Relaxed surfaces of ZrS2 (P-3m1)

Miller indices refer to the conventional cell with roughly a = 3.7 Å, c = 6.0 Å. A slab's termination, or an adsorbate's site, needn't be the most stable one. Unless it was free, the lattice is the bulk crystal's, which may come from another functional.

A (0001) slab (4 S and 2 Zr atoms), relaxed in r2SCAN:
6
Lattice="3.6911 0 0 -1.8455 3.1966 0 0 0 23.9738" pbc="T T F"
S 1.846 1.066 7.504
Zr 0 0 8.937
S 0 2.131 10.372
S 1.846 1.066 13.601
Zr 0 0 15.036
S 0 2.131 16.47

A (0001) slab with H added as an adsorbate (1 H, 12 S and 6 Zr atoms, net moment 1 μB), relaxed in r2SCAN with the first 9 atoms held:
19
Lattice="0 6.3932 0 -5.5366 3.1966 0 0 0 23.9738" pbc="T T F"
S -1.846 1.066 6.254
S -3.691 4.262 6.254
S 0 4.262 6.254
Zr 0 0 7.687
Zr -1.846 3.197 7.687
Zr -3.691 6.393 7.687
S -3.691 2.131 9.122
S 0 2.131 9.122
S -1.846 5.328 9.122
S -3.717 4.177 12.335
S -5.505 7.478 12.336
S -1.933 7.479 12.335
Zr -1.751 3.251 13.744
Zr -3.722 6.235 13.74
Zr -0.153 6.446 13.74
S -3.721 8.507 15.201
S -0.03 2.112 15.257
S -1.877 5.312 15.257
H -3.727 8.503 16.543

A (0001) slab with N added as an adsorbate (1 N, 12 S and 6 Zr atoms, net moment 1 μB), relaxed in r2SCAN with the first 9 atoms held:
19
Lattice="0 6.3932 0 -5.5366 3.1966 0 0 0 23.9738" pbc="T T F"
S -1.846 1.066 6.254
S -3.691 4.262 6.254
S 0 4.262 6.254
Zr 0 0 7.687
Zr -1.846 3.197 7.687
Zr -3.691 6.393 7.687
S -3.691 2.131 9.122
S 0 2.131 9.122
S -1.846 5.328 9.122
S -1.845 1.206 12.374
S -3.657 4.23 12.377
S -0.032 4.229 12.377
Zr -0.034 0.049 13.688
Zr -3.656 6.442 13.691
Zr -1.844 3.326 14.079
N -1.844 5.473 14.705
S -5.426 5.277 15.242
S -3.8 8.475 15.241
S -1.837 4.771 16.192

A (0001) slab (12 S and 6 Zr atoms), relaxed in r2SCAN with the first 9 atoms held:
18
Lattice="0 6.3932 0 -5.5366 3.1966 0 0 0 23.9738" pbc="T T F"
S -1.846 1.066 6.254
S -3.691 4.262 6.254
S 0 4.262 6.254
Zr 0 0 7.687
Zr -1.846 3.197 7.687
Zr -3.691 6.393 7.687
S -3.691 2.131 9.122
S 0 2.131 9.122
S -1.846 5.328 9.122
S -3.684 4.233 12.373
S -5.529 7.43 12.373
S -1.838 7.43 12.373
Zr -1.838 3.167 13.81
Zr -3.684 6.364 13.81
Zr -5.529 9.561 13.809
S -5.53 5.298 15.246
S -1.838 5.298 15.246
S -3.684 8.495 15.245

A (0001) slab with H added as an adsorbate (1 H, 12 S and 6 Zr atoms, net moment 1 μB), relaxed in HSE06+D4 with the first 9 atoms held:
19
Lattice="0 6.3932 0 -5.5366 3.1966 0 0 0 23.9738" pbc="T T F"
S -1.846 1.066 6.254
S -3.691 4.262 6.254
S 0 4.262 6.254
Zr 0 0 7.687
Zr -1.846 3.197 7.687
Zr -3.691 6.393 7.687
S -3.691 2.131 9.122
S 0 2.131 9.122
S -1.846 5.328 9.122
S -1.767 1.09 12.104
S -3.739 4.294 12.093
S -5.516 7.369 12.094
Zr -1.976 3.246 13.479
Zr -0.004 6.225 13.478
Zr -3.555 6.451 13.5
S -5.533 5.309 14.92
S -1.846 5.297 14.988
S -3.701 8.509 14.988
H -0.022 2.096 16.26

A (0001) slab (12 S and 6 Zr atoms), relaxed in HSE06+D4 with the first 9 atoms held:
18
Lattice="0 6.3932 0 -5.5366 3.1966 0 0 0 23.9738" pbc="T T F"
S -1.846 1.066 6.254
S -3.691 4.262 6.254
S 0 4.262 6.254
Zr 0 0 7.687
Zr -1.846 3.197 7.687
Zr -3.691 6.393 7.687
S -3.691 2.131 9.122
S 0 2.131 9.122
S -1.846 5.328 9.122
S -1.846 1.066 12.081
S -3.691 4.262 12.081
S 0 4.262 12.081
Zr 0 0 13.499
Zr -1.846 3.197 13.499
Zr -3.691 6.393 13.499
S -3.691 2.131 14.92
S 0 2.131 14.92
S -1.846 5.328 14.92

A (0001) slab with H added as an adsorbate (1 H, 12 S and 6 Zr atoms), relaxed in HSE06+D4 with the first 9 atoms held:
19
Lattice="0 6.3932 0 -5.5366 3.1966 0 0 0 23.9738" pbc="T T F"
S -1.846 1.066 6.254
S -3.691 4.262 6.254
S 0 4.262 6.254
Zr 0 0 7.687
Zr -1.846 3.197 7.687
Zr -3.691 6.393 7.687
S -3.691 2.131 9.122
S 0 2.131 9.122
S -1.846 5.328 9.122
S -1.805 1.096 12.144
S -0.002 4.179 12.115
S -3.733 4.288 12.141
Zr -1.968 3.213 13.549
Zr -3.572 6.405 13.541
Zr -5.535 9.412 13.491
S 0 2.087 14.969
S -1.821 5.27 15.02
S -3.716 8.462 15.02
H -5.527 5.195 16.309
